Relaxed point defects in GaS (C2/m)

Each is one defect in a periodic cell, named by the atoms that it adds and removes. Nearby atoms may have rearranged, and its site needn't be the most stable one. Unless it was free, the lattice is the bulk crystal's, which may come from another functional.

One interstitial S atom (Ga24S25, charge +4), loosely relaxed in r2SCAN+rVV10:
49
Lattice="-7.9993 5.3698 -0.1372 -2.427 3.5799 9.0771 7.9993 8.9497 0.1372" pbc="T T T"
S 4.041 10.674 0.306
Ga -1.539 3.568 0.382
Ga -2.42 7.196 0.517
Ga 6.232 9.047 0.508
Ga -2.496 10.677 0.54
S -5.948 5.36 1.521
S -1.167 5.433 1.485
S -1.241 8.958 1.489
S -1.366 12.561 1.493
S -0.839 1.781 1.56
S 2.018 3.575 1.678
S 1.957 7.15 1.673
Ga -4.469 7.192 1.764
Ga 3.471 5.358 1.939
S 1.342 10.771 2.021
Ga 2.877 9.07 2.311
Ga 2.975 12.374 2.254
Ga -2.079 5.419 3.699
Ga -2.115 8.966 3.707
Ga -2.182 12.515 3.74
S -3.531 3.534 3.773
S -3.613 7.149 3.908
S -3.651 10.745 3.943
Ga 5.976 10.715 3.859
S 4.377 9.02 3.977
S -6.806 8.911 5.002
S 1.163 7.162 5.108
S 1.132 10.771 5.223
Ga -8.294 7.17 5.315
Ga -0.298 5.35 5.369
Ga -0.359 8.934 5.388
Ga -0.401 12.521 5.442
S 1.155 14.295 5.355
Ga -5.482 5.354 7.015
Ga -5.841 8.955 7.13
Ga -5.9 12.51 7.101
S -4.181 7.217 7.222
S -4.402 10.732 7.338
Ga 2.101 10.722 7.33
S 3.785 12.421 7.338
S -4.435 14.312 7.359
S -1.155 5.325 7.581
S -1.196 8.956 7.603
S -1.358 12.471 7.623
S -1.262 16.126 7.623
Ga -7.924 8.922 8.318
Ga 0.034 7.165 8.468
Ga -0.009 10.754 8.476
Ga -0.685 14.278 8.762

One interstitial S atom (Ga24S25, charge -2), loosely relaxed in r2SCAN+rVV10:
49
Lattice="-7.9993 5.3698 -0.1372 -2.427 3.5799 9.0771 7.9993 8.9497 0.1372" pbc="T T T"
Ga -2.469 3.485 0.522
Ga 5.443 9.121 0.599
Ga -2.344 7.14 0.688
Ga -2.416 10.771 0.681
S -1.223 1.776 1.544
S -5.985 5.395 1.566
S -1.189 8.98 1.559
S -1.277 12.518 1.614
S 1.968 3.567 1.734
S -1.201 5.393 1.656
S 2.005 7.175 1.745
Ga -4.489 3.615 1.812
Ga -4.499 7.175 1.762
S 1.985 10.765 1.841
Ga 3.449 5.352 1.932
Ga 3.509 8.945 2.008
Ga -2.115 8.972 3.744
Ga -2.166 12.443 3.744
Ga -2.137 5.35 3.774
S -3.616 7.179 3.945
Ga 5.875 10.731 3.856
S -3.644 3.538 3.971
S -3.711 10.683 3.971
S 4.384 8.927 4.159
S 0.902 14.265 4.977
S -6.851 8.909 5.098
S 1.112 7.141 5.219
S 1.145 10.766 5.242
Ga -8.386 7.118 5.259
Ga -0.372 5.324 5.448
Ga -0.343 8.981 5.436
Ga -0.441 12.511 5.418
Ga -4.682 5.386 6.132
Ga -5.852 8.88 7.252
Ga -5.998 12.501 7.255
Ga 2.137 10.814 7.372
S -4.507 10.785 7.457
S -4.552 14.256 7.462
S -1.262 5.319 7.644
S -4.027 7.595 7.564
S -1.154 9.019 7.646
S -1.375 12.478 7.641
S -1.285 16.099 7.61
S 3.915 12.13 7.661
S 1.752 14.357 8.223
Ga -7.997 8.89 8.363
Ga -0.092 7.142 8.525
Ga 0.032 10.826 8.537
Ga -0.382 14.289 8.607

One interstitial S atom (Ga24S25, charge -4), loosely relaxed in r2SCAN+rVV10:
49
Lattice="-7.9993 5.3698 -0.1372 -2.427 3.5799 9.0771 7.9993 8.9497 0.1372" pbc="T T T"
Ga 6.599 8.487 0.114
Ga -2.187 3.32 0.458
Ga -2.232 7.227 0.572
S -0.513 1.715 0.797
Ga -2.166 11.548 0.763
S 4.713 9.466 1.242
S -1.102 5.326 1.348
S -5.742 5.411 1.516
S -1.231 9.103 1.541
S 2.259 3.654 1.621
Ga -4.27 3.505 1.734
Ga -4.324 7.179 1.702
S 1.879 7.075 1.822
Ga 3.691 5.527 1.921
S 1.912 10.921 1.949
Ga 3.004 8.959 2.525
S -0.995 12.413 2.617
Ga 6.394 9.745 3.054
Ga -1.96 5.266 3.561
Ga -2.112 8.977 3.684
S -3.372 3.529 3.769
S -3.472 7.092 3.851
S -3.801 10.571 4.029
Ga -2.557 12.505 4.283
S 3.922 8.842 4.534
S -6.672 9.017 4.898
Ga -8.979 7.443 5.07
Ga -0.193 5.35 5.225
S 1.127 7.286 5.152
S 0.866 10.877 5.291
S 0.712 14.389 5.264
Ga -0.454 9.001 5.445
Ga -0.697 12.646 5.761
Ga -5.935 8.97 7.042
S 3.359 12.635 7.016
S -4.528 7.149 7.202
Ga -5.889 12.607 7.153
Ga 1.856 14.392 7.249
Ga 2.025 10.8 7.32
S -1.131 5.388 7.387
S -4.424 10.789 7.351
S -4.508 14.383 7.474
S -1.249 8.997 7.672
S -1.319 12.595 8.022
S -1.448 16.192 8.011
Ga -7.998 8.946 8.281
Ga 0.002 7.166 8.4
Ga 0.006 10.821 8.653
Ga -0.071 14.449 8.731

One interstitial S atom (Ga24S25, charge +1, atomic moments summing to 0.6 μB), loosely relaxed in r2SCAN+rVV10:
49
Lattice="-7.9993 5.3698 -0.1372 -2.427 3.5799 9.0771 7.9993 8.9497 0.1372" pbc="T T T"
S 4.006 9.86 0.078
Ga 6.202 9.079 0.447
Ga -2.46 3.562 0.645
Ga -2.386 7.169 0.614
Ga -2.447 10.713 0.569
S -1.215 5.377 1.506
S -1.188 8.984 1.508
S -1.297 12.581 1.466
S -1.051 1.903 1.561
S -5.995 5.467 1.586
S 2.023 3.638 1.708
S 1.983 7.191 1.666
Ga -4.599 3.616 1.799
Ga -4.485 7.232 1.791
Ga 3.486 5.415 1.92
S 1.612 10.979 2.015
Ga 3.071 9.161 2.174
Ga -2.084 5.405 3.696
Ga -2.078 8.987 3.716
Ga -2.127 12.561 3.693
S -3.58 3.597 3.904
S -3.584 7.197 3.946
S -3.603 10.779 3.927
Ga 5.936 10.777 3.861
S 4.413 9.011 4.035
S -6.819 8.937 5.041
S 1.173 7.159 5.158
S 1.164 10.757 5.197
S 1.169 14.288 5.202
Ga -8.295 7.154 5.275
Ga -0.333 5.369 5.386
Ga -0.33 8.949 5.411
Ga -0.356 12.525 5.378
Ga -5.483 5.19 6.922
Ga -5.905 8.93 7.185
S 3.974 12.321 7.221
Ga -5.932 12.486 7.179
Ga 2.184 10.737 7.301
S -4.397 7.158 7.434
S -4.443 10.709 7.396
S -4.424 14.253 7.38
S -1.367 12.443 7.541
S -1.228 5.361 7.592
S -1.202 8.969 7.6
S -1.125 16.084 7.637
Ga -7.973 9.001 8.396
Ga -0.034 7.175 8.491
Ga 0.045 10.784 8.454
Ga -0.618 14.217 8.791

One interstitial S atom (Ga24S25, charge -1, atomic moments summing to 0.6 μB), loosely relaxed in r2SCAN+rVV10:
49
Lattice="-7.9993 5.3698 -0.1372 -2.427 3.5799 9.0771 7.9993 8.9497 0.1372" pbc="T T T"
Ga -2.446 3.513 0.538
Ga 5.492 9.058 0.649
Ga -2.353 7.137 0.686
Ga -2.409 10.759 0.685
S -1.218 1.786 1.536
S -5.99 5.385 1.554
S -1.164 5.376 1.586
S -1.197 8.967 1.58
S -1.232 12.531 1.567
S 1.996 3.566 1.743
S 1.999 7.173 1.742
Ga -4.491 3.618 1.815
Ga -4.498 7.156 1.786
Ga 3.46 5.366 1.944
S 1.968 10.761 1.868
Ga 3.499 8.944 2.002
Ga -2.078 5.357 3.731
Ga -2.128 12.488 3.719
Ga -2.116 8.964 3.773
Ga 5.885 10.739 3.858
S -3.613 3.584 3.983
S -3.603 7.144 3.963
S -3.664 10.717 3.974
S 4.401 8.941 4.155
S 0.994 14.284 4.988
S -6.83 8.914 5.076
S 1.154 7.153 5.22
S 1.151 10.757 5.236
Ga -8.363 7.138 5.261
Ga -0.333 5.346 5.43
Ga -0.402 12.512 5.412
Ga -0.336 8.961 5.451
Ga -5.003 5.371 6.332
Ga -5.853 8.877 7.223
Ga -5.964 12.507 7.254
S -4.081 7.434 7.445
Ga 2.127 10.805 7.363
S -4.485 10.755 7.46
S -4.514 14.281 7.467
S -1.228 5.328 7.623
S 3.861 12.264 7.558
S -1.394 12.46 7.609
S -1.328 16.125 7.586
S -1.171 8.996 7.656
S 1.634 14.343 8.337
Ga -7.997 8.886 8.353
Ga -0.063 7.146 8.532
Ga 0.014 10.81 8.536
Ga -0.519 14.295 8.629

One interstitial S atom (Ga24S25, charge -3, atomic moments summing to 0.7 μB), loosely relaxed in r2SCAN+rVV10:
49
Lattice="-7.9993 5.3698 -0.1372 -2.427 3.5799 9.0771 7.9993 8.9497 0.1372" pbc="T T T"
Ga 6.701 8.482 0.169
Ga -2.134 3.376 0.494
Ga -2.253 7.253 0.569
Ga -2.114 11.472 0.811
S -0.496 1.769 0.967
S 4.729 9.462 1.234
S -1.085 5.382 1.361
S -5.758 5.373 1.473
S 2.247 3.68 1.645
S -1.241 9.137 1.57
Ga -4.244 3.492 1.716
Ga -4.365 7.186 1.678
S 1.869 7.098 1.822
Ga 3.688 5.55 1.93
S 1.883 10.989 1.851
Ga 2.962 8.998 2.472
S -1.108 12.573 2.691
Ga 6.269 9.812 3.093
Ga -1.995 5.282 3.553
Ga -2.159 8.961 3.712
S -3.291 3.45 3.753
S -3.537 7.073 3.838
S -3.845 10.572 4.05
Ga -2.643 12.525 4.379
S 3.885 8.916 4.5
S -6.827 8.929 4.92
Ga -8.632 7.178 4.999
Ga -0.271 5.379 5.246
S 1.121 7.249 5.171
S 0.863 14.262 5.24
S 0.867 10.848 5.273
Ga -0.468 8.978 5.447
Ga -0.69 12.595 5.754
S 3.414 12.614 7.049
Ga -5.919 8.956 7.062
S -4.488 7.15 7.224
Ga -5.911 12.623 7.183
S -4.446 10.799 7.337
Ga 2.022 10.814 7.318
Ga 1.935 14.358 7.306
S -1.166 5.414 7.438
S -4.518 14.403 7.477
S -1.358 16.195 7.642
S -1.262 9.009 7.67
S -1.326 12.594 8.02
Ga -8.004 8.971 8.244
Ga -0.02 7.196 8.432
Ga -0.084 14.454 8.641
Ga 0.002 10.82 8.652

One interstitial S atom (Ga24S25, charge -5, atomic moments summing to 0.6 μB), loosely relaxed in r2SCAN+rVV10:
49
Lattice="-7.9993 5.3698 -0.1372 -2.427 3.5799 9.0771 7.9993 8.9497 0.1372" pbc="T T T"
Ga -2.207 3.429 0.473
Ga -2.27 7.242 0.626
Ga -2.297 11.902 0.688
S -0.505 1.997 0.917
S 4.797 9.508 1.231
S -1.125 5.382 1.382
S -5.827 5.389 1.519
S -1.267 9.041 1.588
Ga -4.312 3.501 1.704
S 2.223 3.639 1.654
Ga -4.387 7.15 1.716
S 1.901 7.081 1.818
Ga 3.736 5.474 1.887
S 1.918 10.882 1.909
Ga 3.066 8.945 2.474
S -0.99 12.339 2.568
Ga 6.422 9.804 3.049
Ga -1.995 5.256 3.58
S -3.36 3.474 3.72
Ga -2.14 8.937 3.693
S -3.532 7.053 3.876
S -3.808 10.555 4.03
Ga -2.532 12.481 4.23
S 3.93 8.806 4.503
S -6.692 9.021 4.92
Ga -8.955 7.427 5.087
S 1.1 7.27 5.177
S 0.715 14.382 5.233
Ga -0.228 5.342 5.25
S 0.873 10.852 5.332
Ga -0.474 8.993 5.453
Ga -0.681 12.616 5.731
S 3.381 12.64 6.935
Ga -5.945 8.978 7.061
S -4.541 7.165 7.202
Ga -5.905 12.608 7.187
Ga 1.893 14.36 7.21
S -1.156 5.361 7.422
S -4.451 10.777 7.394
Ga 2.086 10.803 7.431
S -4.497 14.336 7.47
S -1.282 8.954 7.685
S -1.346 16.094 7.933
S -1.309 12.557 7.999
Ga -8.006 8.91 8.295
Ga -0.016 7.145 8.44
Ga -0.012 10.765 8.646
Ga -0.006 14.371 8.703
Ga 4.384 12.238 9.118

Ga in place of one S atom (Ga25S23, charge +1), relaxed in r2SCAN+rVV10:
48
Lattice="-7.9993 5.3698 -0.1372 -2.427 3.5799 9.0771 7.9993 8.9497 0.1372" pbc="T T T"
Ga -2.274 3.608 0.518
Ga -2.165 7.132 0.491
Ga -2.315 10.734 0.571
Ga 5.586 8.869 0.736
S -1.054 5.342 1.485
Ga -4.361 7.063 1.5
S -1.11 8.958 1.468
S -1.146 12.532 1.548
S -1.26 1.754 1.553
S 2.146 3.531 1.58
Ga -4.464 3.686 1.567
S 2.019 7.141 1.665
S 2.067 10.809 1.685
Ga 3.562 5.394 1.852
Ga 3.481 8.952 1.905
Ga -6.915 6.456 2.562
Ga -2.097 8.916 3.641
Ga -2.071 5.352 3.67
S -3.606 7.106 3.739
Ga -2.132 12.511 3.718
S -3.663 3.652 3.791
S -3.609 10.698 3.882
Ga 5.77 10.755 3.914
S 4.337 8.922 4.071
S -6.857 8.868 4.966
S 1.175 7.107 5.111
S 1.136 10.711 5.131
S 1.076 14.296 5.236
Ga -0.339 8.891 5.33
Ga -0.329 5.324 5.401
Ga -8.444 7.176 5.364
Ga -0.397 12.464 5.411
Ga -5.816 8.898 7.069
Ga -5.859 12.509 7.113
S -4.356 7.075 7.303
S -4.354 10.716 7.269
Ga 2.054 10.695 7.288
S -4.409 14.319 7.355
Ga 2.102 14.273 7.378
S -1.256 8.907 7.52
S 3.558 12.471 7.525
S -1.113 5.254 7.641
S -1.272 12.515 7.605
S -1.166 16.176 7.731
Ga 0.01 7.152 8.361
Ga -0.058 10.704 8.444
Ga -7.755 8.921 8.518
Ga -0.043 14.295 8.476

Ga in place of one S atom (Ga25S23, charge +3), loosely relaxed in r2SCAN+rVV10:
48
Lattice="-7.9993 5.3698 -0.1372 -2.427 3.5799 9.0771 7.9993 8.9497 0.1372" pbc="T T T"
Ga -2.074 3.596 0.536
Ga -2.128 7.123 0.56
Ga -2.348 10.695 0.571
Ga 5.569 8.97 0.696
S -1.123 8.968 1.525
S -1.114 1.698 1.606
Ga -4.265 3.424 1.591
S -1.035 5.362 1.559
S 2.057 10.83 1.603
S -1.186 12.622 1.583
S 2.089 3.596 1.705
S 2.016 7.189 1.669
Ga -4.263 7.383 1.704
Ga 3.542 5.46 1.93
Ga 3.479 8.959 1.906
Ga 0.865 14.158 1.99
Ga -2.091 5.374 3.744
Ga -2.08 8.965 3.74
S -3.667 3.642 3.815
Ga -2.19 12.549 3.805
S -3.6 7.156 3.899
S -3.627 10.728 3.94
Ga 5.784 10.753 3.935
S 4.305 8.97 4.076
S -6.84 8.93 5.039
S 1.055 14.343 4.98
S 1.163 10.746 5.125
S 1.19 7.143 5.168
Ga -8.409 7.208 5.276
Ga -0.325 5.384 5.438
Ga -0.306 8.933 5.391
Ga -0.376 12.479 5.386
Ga -5.756 8.911 7.074
Ga -5.895 12.543 7.178
Ga 2.087 14.299 7.221
S -4.343 7.1 7.317
Ga 2.075 10.714 7.285
S -4.39 10.725 7.361
S -4.398 14.323 7.376
S 3.557 12.524 7.487
S -1.253 8.929 7.571
S -1.269 12.516 7.567
S -1.266 16.152 7.616
S -1.179 5.325 7.672
Ga -7.897 8.913 8.313
Ga -0.04 10.728 8.444
Ga -0.072 14.317 8.361
Ga -0.01 7.188 8.467

Ga in place of one S atom (Ga25S23, charge -1), relaxed in r2SCAN+rVV10:
48
Lattice="-7.9993 5.3698 -0.1372 -2.427 3.5799 9.0771 7.9993 8.9497 0.1372" pbc="T T T"
Ga -2.285 10.71 0.616
Ga -2.527 3.521 0.673
Ga -2.59 7.191 0.715
Ga 5.726 8.959 0.734
S -1.07 1.793 1.464
S -1.312 5.38 1.472
S -1.14 8.908 1.513
S -1.066 12.532 1.485
Ga -5.983 5.389 1.597
S 2.015 10.589 1.633
S 1.99 3.794 1.678
S 2.118 7.184 1.657
Ga 3.599 8.945 1.84
Ga 3.592 5.417 1.87
Ga -4.679 7.287 2.009
Ga 3.384 12.451 2.068
Ga -2.088 5.369 3.666
Ga -2.002 8.981 3.709
Ga -2.01 12.524 3.678
Ga 6.041 10.707 3.782
S -3.523 10.762 3.913
S -3.465 3.485 3.997
S -3.486 7.234 4.048
S 4.502 8.943 4.013
S -6.797 8.959 5.032
Ga -8.222 7.126 5.144
S 1.23 7.174 5.142
S 1.278 10.741 5.145
S 1.274 14.284 5.11
Ga -0.301 5.392 5.287
Ga -0.247 12.509 5.337
Ga -0.251 8.977 5.357
Ga -5.979 12.505 7.209
Ga -6.16 8.944 7.305
Ga 2.121 10.729 7.326
Ga 2.076 14.305 7.328
S -1.349 5.479 7.398
S -4.57 7.198 7.445
S -4.447 14.268 7.387
S -1.302 16.005 7.375
S -1.239 8.992 7.516
S -4.59 10.691 7.486
S -1.226 12.491 7.496
S 3.59 12.523 7.516
Ga -8.425 8.966 8.314
Ga -0.013 10.741 8.433
Ga -0.069 14.316 8.422
Ga -0.109 7.172 8.458

Ga in place of one S atom (Ga25S23, charge -3), loosely relaxed in r2SCAN+rVV10:
48
Lattice="-7.9993 5.3698 -0.1372 -2.427 3.5799 9.0771 7.9993 8.9497 0.1372" pbc="T T T"
Ga -2.343 10.691 0.585
Ga -2.658 3.561 0.708
Ga -2.656 7.135 0.695
Ga 5.732 8.941 0.762
S -1.137 1.828 1.443
S -1.291 5.373 1.474
S -1.194 8.897 1.469
S -1.089 12.457 1.451
S 1.997 3.722 1.638
S 2.12 7.189 1.66
S 2.037 10.613 1.683
Ga 3.549 5.365 1.85
Ga -4.809 3.86 1.929
Ga -4.819 6.927 1.907
Ga 3.603 8.975 1.874
Ga -6.786 5.414 2.037
Ga -2.06 5.363 3.665
Ga -2.02 8.938 3.663
Ga -1.948 12.51 3.652
Ga 6.085 10.717 3.79
S -3.495 10.758 3.882
S -3.429 3.497 3.975
S -3.481 7.193 3.984
S 4.559 8.923 4.029
S 1.218 7.158 5.136
S -6.796 8.958 5.054
S 1.299 10.738 5.149
Ga -8.194 7.108 5.207
Ga -0.32 5.361 5.333
Ga -0.252 8.971 5.328
Ga -0.192 12.538 5.345
S 1.344 14.284 5.263
Ga -5.952 12.486 7.195
Ga -6.171 8.952 7.35
Ga 2.149 10.729 7.329
S -4.544 10.705 7.439
S -4.433 14.264 7.363
Ga 2.132 14.317 7.447
S -1.28 5.444 7.462
S -4.543 7.22 7.458
S -1.206 9 7.498
S -1.185 12.502 7.501
S -1.185 16.032 7.472
S 3.629 12.506 7.554
Ga 0.006 10.745 8.437
Ga -0.083 7.161 8.455
Ga -0.027 14.321 8.504
Ga -8.283 8.998 8.697

Ga in place of one S atom (Ga25S23, charge +2, atomic moments summing to 0.6 μB), relaxed in r2SCAN+rVV10:
48
Lattice="-7.9993 5.3698 -0.1372 -2.427 3.5799 9.0771 7.9993 8.9497 0.1372" pbc="T T T"
Ga -2.144 3.588 0.525
Ga -2.132 7.128 0.534
Ga -2.377 10.699 0.563
Ga 5.576 8.955 0.702
Ga -4.362 3.601 1.527
S -1.046 5.359 1.534
S -1.131 8.978 1.505
S -1.136 1.719 1.583
Ga -4.291 7.296 1.639
S 2.07 10.842 1.621
S -1.212 12.566 1.554
S 2.075 3.553 1.688
S 2.027 7.192 1.672
Ga 3.518 5.419 1.913
Ga 3.487 8.988 1.904
Ga -7.176 5.273 1.989
Ga -2.082 5.37 3.726
Ga -2.092 8.953 3.709
S -3.667 3.657 3.765
S -3.607 7.144 3.847
Ga -2.172 12.545 3.772
S -3.624 10.726 3.924
Ga 5.8 10.779 3.916
S 4.331 8.974 4.07
S -6.83 8.937 5.006
S 1.151 10.74 5.126
S 1.081 14.341 5.084
S 1.166 7.136 5.164
Ga -8.396 7.223 5.3
Ga -0.326 8.928 5.381
Ga -0.376 12.492 5.39
Ga -0.333 5.352 5.455
Ga -5.79 8.91 7.077
Ga -5.89 12.538 7.164
S -4.332 7.1 7.304
S -4.38 10.735 7.33
Ga 2.072 10.719 7.281
Ga 2.111 14.3 7.267
S -4.408 14.326 7.368
S 3.572 12.508 7.495
S -1.249 8.926 7.569
S -1.263 12.525 7.573
S -1.122 5.271 7.707
S -1.195 16.176 7.654
Ga -0.039 10.732 8.448
Ga -0.044 14.315 8.394
Ga -0.007 7.171 8.457
Ga -7.793 8.89 8.484

Ga in place of one S atom (Ga25S23, charge -2, atomic moments summing to 0.6 μB), loosely relaxed in r2SCAN+rVV10:
48
Lattice="-7.9993 5.3698 -0.1372 -2.427 3.5799 9.0771 7.9993 8.9497 0.1372" pbc="T T T"
Ga -2.311 10.698 0.616
Ga -2.592 3.537 0.703
Ga -2.636 7.144 0.721
Ga 5.74 8.946 0.762
S -1.088 1.802 1.47
S -1.302 5.375 1.491
S -1.185 8.888 1.507
S -1.068 12.49 1.487
S 1.996 3.768 1.665
S 2.12 7.192 1.669
S 2.022 10.597 1.66
Ga -6.46 5.416 1.819
Ga -4.732 3.696 1.924
Ga 3.571 5.397 1.875
Ga 3.604 8.967 1.865
Ga -4.767 7.108 1.972
Ga -2.084 5.362 3.684
Ga -2.025 8.954 3.703
Ga -1.983 12.516 3.682
Ga 6.044 10.718 3.796
S -3.515 10.761 3.914
S -3.461 3.495 3.994
S -3.5 7.207 4.029
S 4.525 8.932 4.031
S -6.805 8.951 5.048
Ga -8.219 7.11 5.185
S 1.216 7.163 5.153
S 1.282 10.735 5.158
S 1.306 14.281 5.192
Ga -0.318 5.373 5.328
Ga -0.26 8.97 5.358
Ga -0.221 12.522 5.359
Ga -5.967 12.499 7.214
Ga -6.157 8.935 7.321
Ga 2.135 10.725 7.339
S -4.435 14.265 7.39
Ga 2.105 14.302 7.392
S -1.239 16.015 7.436
S -1.305 5.455 7.45
S -4.553 7.2 7.458
S -1.229 8.994 7.523
S -4.577 10.693 7.481
S -1.212 12.494 7.511
S 3.614 12.507 7.546
Ga -0.007 10.742 8.446
Ga -0.096 7.168 8.468
Ga -8.329 8.966 8.516
Ga -0.047 14.311 8.469

S in place of one Ga atom (Ga23S25, charge +1), loosely relaxed in r2SCAN+rVV10:
48
Lattice="-7.9993 5.3698 -0.1372 -2.427 3.5799 9.0771 7.9993 8.9497 0.1372" pbc="T T T"
Ga -2.316 3.589 0.592
Ga -2.534 7.081 0.571
Ga 5.554 9.007 0.594
S -2.633 10.733 0.896
S -1.131 1.737 1.449
S -6.002 5.321 1.528
S -1.171 5.453 1.543
S 2.102 7.18 1.625
S -1.5 9.152 1.606
S 2.039 10.772 1.621
S -1.458 12.32 1.567
Ga -4.451 3.58 1.736
S 2.072 3.614 1.677
Ga -4.574 7.113 1.832
Ga 3.512 9.01 1.836
Ga 3.317 5.398 2.319
Ga -2.096 5.361 3.739
Ga 5.955 10.737 3.786
S -3.57 3.556 3.894
Ga -2.228 8.931 3.921
Ga -2.183 12.591 3.885
S -3.679 7.115 3.972
S 4.37 9.014 3.958
S -3.673 10.776 4.19
S -6.808 8.955 5.012
S 1.161 7.138 5.117
S 1.149 10.73 5.068
S 1.209 14.312 5.119
Ga -8.301 7.151 5.209
Ga -0.325 5.369 5.41
Ga -0.296 8.929 5.395
Ga -0.277 12.53 5.402
S -4.235 14.279 6.942
Ga -5.742 12.641 7.089
Ga -5.89 8.931 7.161
Ga 2.286 10.59 7.159
Ga 2.135 14.319 7.265
S -4.385 7.161 7.374
S -4.417 10.727 7.436
S 3.623 12.512 7.442
S -1.228 16.107 7.523
S -1.145 5.414 7.621
S -1.173 8.944 7.582
S -1.12 12.47 7.594
Ga -8.011 8.93 8.31
Ga 0.133 7.21 8.427
Ga 0.169 10.68 8.381
Ga 0.012 14.341 8.413

S in place of one Ga atom (Ga23S25, charge +3), loosely relaxed in r2SCAN+rVV10:
48
Lattice="-7.9993 5.3698 -0.1372 -2.427 3.5799 9.0771 7.9993 8.9497 0.1372" pbc="T T T"
Ga -2.537 7.093 0.544
Ga -2.338 3.593 0.608
Ga 5.599 8.971 0.73
S -2.534 10.756 0.842
S -1.167 1.747 1.519
S -1.199 5.451 1.535
S 2.064 3.623 1.647
S -6.014 5.344 1.553
S 2.084 7.171 1.618
S -1.448 9.147 1.565
S -1.373 12.345 1.599
S 2.024 10.769 1.668
Ga -4.481 3.595 1.781
Ga -4.575 7.128 1.824
Ga 3.45 9.006 1.912
Ga 3.347 5.391 2.243
Ga -2.115 5.372 3.72
S -3.591 3.573 3.937
Ga -2.213 8.926 3.871
Ga 5.94 10.776 3.856
Ga -2.165 12.541 3.895
S -3.665 7.129 3.958
S 4.376 8.987 4.026
S -3.663 10.755 4.123
S -6.809 8.935 5.008
S 1.136 7.122 5.079
S 1.139 10.761 5.06
Ga -8.295 7.146 5.249
S 1.216 14.324 5.151
Ga -0.325 5.334 5.376
Ga -0.294 8.94 5.353
Ga -0.275 12.566 5.41
S 3.67 8.917 6.822
Ga -5.764 12.568 7.009
Ga -5.865 8.911 7.141
Ga 2.231 10.646 7.133
Ga 2.151 14.333 7.295
S -4.36 7.15 7.395
S -4.4 10.72 7.398
S -1.101 5.392 7.595
S -1.137 8.938 7.552
S -1.115 12.498 7.6
S 3.601 12.496 7.553
S -1.211 16.104 7.567
Ga -7.988 8.919 8.343
Ga 0.106 7.193 8.421
Ga 0.109 10.697 8.383
Ga 0.02 14.347 8.454

S in place of one Ga atom (Ga23S25, charge -1), loosely relaxed in r2SCAN+rVV10:
48
Lattice="-7.9993 5.3698 -0.1372 -2.427 3.5799 9.0771 7.9993 8.9497 0.1372" pbc="T T T"
Ga -2.397 3.583 0.585
Ga -2.423 7.203 0.607
Ga 5.454 8.934 0.773
Ga -2.379 10.694 0.854
S -1.2 5.396 1.424
S -1.283 1.743 1.489
S 1.614 3.366 1.471
S -5.919 5.408 1.495
S -1.065 8.936 1.458
S -1.211 12.566 1.506
S 1.735 7.347 1.641
Ga -4.489 3.63 1.736
Ga -4.582 7.398 1.707
S 2.026 10.823 1.682
Ga 3.338 8.871 1.923
S -4.183 10.379 2.246
Ga -2.058 5.404 3.62
Ga -1.805 8.805 3.666
Ga -1.927 12.701 3.71
Ga 5.877 10.748 3.828
S -3.57 3.631 3.905
S -3.518 7.231 3.857
S -3.122 10.724 4.004
S 4.394 8.94 4.079
S -6.766 8.932 4.951
Ga -0.248 5.371 5.249
S 1.329 7.122 5.18
Ga -8.301 7.165 5.195
S 1.239 10.759 5.201
S 1.269 14.365 5.156
Ga -0.155 8.896 5.373
Ga -0.221 12.592 5.387
Ga -5.93 8.953 7.149
Ga -6.057 12.452 7.285
Ga 2.075 14.323 7.339
S -1.301 5.298 7.357
S -4.446 7.155 7.375
S -1.274 8.969 7.443
S -4.473 10.749 7.382
Ga 1.919 10.761 7.447
S -1.268 12.599 7.48
S -1.235 16.116 7.522
S 3.484 12.485 7.569
S -4.666 14.299 7.631
Ga -8.064 8.988 8.275
Ga -0.245 7.114 8.424
Ga -0.059 14.339 8.467
Ga -0.21 10.767 8.56

S in place of one Ga atom (Ga23S25, charge -3), loosely relaxed in r2SCAN+rVV10:
48
Lattice="-7.9993 5.3698 -0.1372 -2.427 3.5799 9.0771 7.9993 8.9497 0.1372" pbc="T T T"
Ga -2.182 10.757 0.532
Ga -2.364 3.597 0.608
Ga -2.503 7.226 0.668
Ga 5.463 8.85 0.757
S 3.735 5.343 1.21
S -1.306 1.708 1.465
S -5.934 5.326 1.529
S -1.207 5.422 1.486
S -1.203 8.967 1.529
S -1.119 12.562 1.489
S 1.547 3.197 1.64
Ga -4.455 3.604 1.729
S 1.581 7.558 1.661
S 2.089 10.815 1.661
Ga -4.648 7.284 1.793
Ga 3.355 8.836 1.929
Ga -2.062 5.412 3.688
Ga -2.04 12.505 3.723
Ga -2.076 9.012 3.755
Ga 5.908 10.71 3.817
S -3.553 3.592 3.905
S -3.585 7.185 3.924
S 4.419 8.934 4.042
S -3.362 10.774 4.23
S -6.785 8.951 5.021
S 1.162 10.742 5.139
S 1.23 7.13 5.162
Ga -8.291 7.165 5.207
S 1.261 14.363 5.16
Ga -0.308 5.366 5.371
Ga -0.304 8.898 5.396
Ga -0.306 12.6 5.381
Ga -5.936 8.948 7.217
Ga -5.983 12.476 7.204
Ga 1.985 10.735 7.31
S -4.474 14.301 7.298
Ga 2.084 14.338 7.349
S -4.419 7.167 7.398
S -1.229 5.351 7.482
S -4.459 10.718 7.47
S 3.508 12.507 7.543
S -1.184 12.556 7.504
S -1.224 16.108 7.529
S -1.193 8.944 7.588
Ga -8.082 8.995 8.301
Ga -0.054 14.288 8.44
Ga 0.084 7.349 8.757
Ga 0.119 10.489 8.806
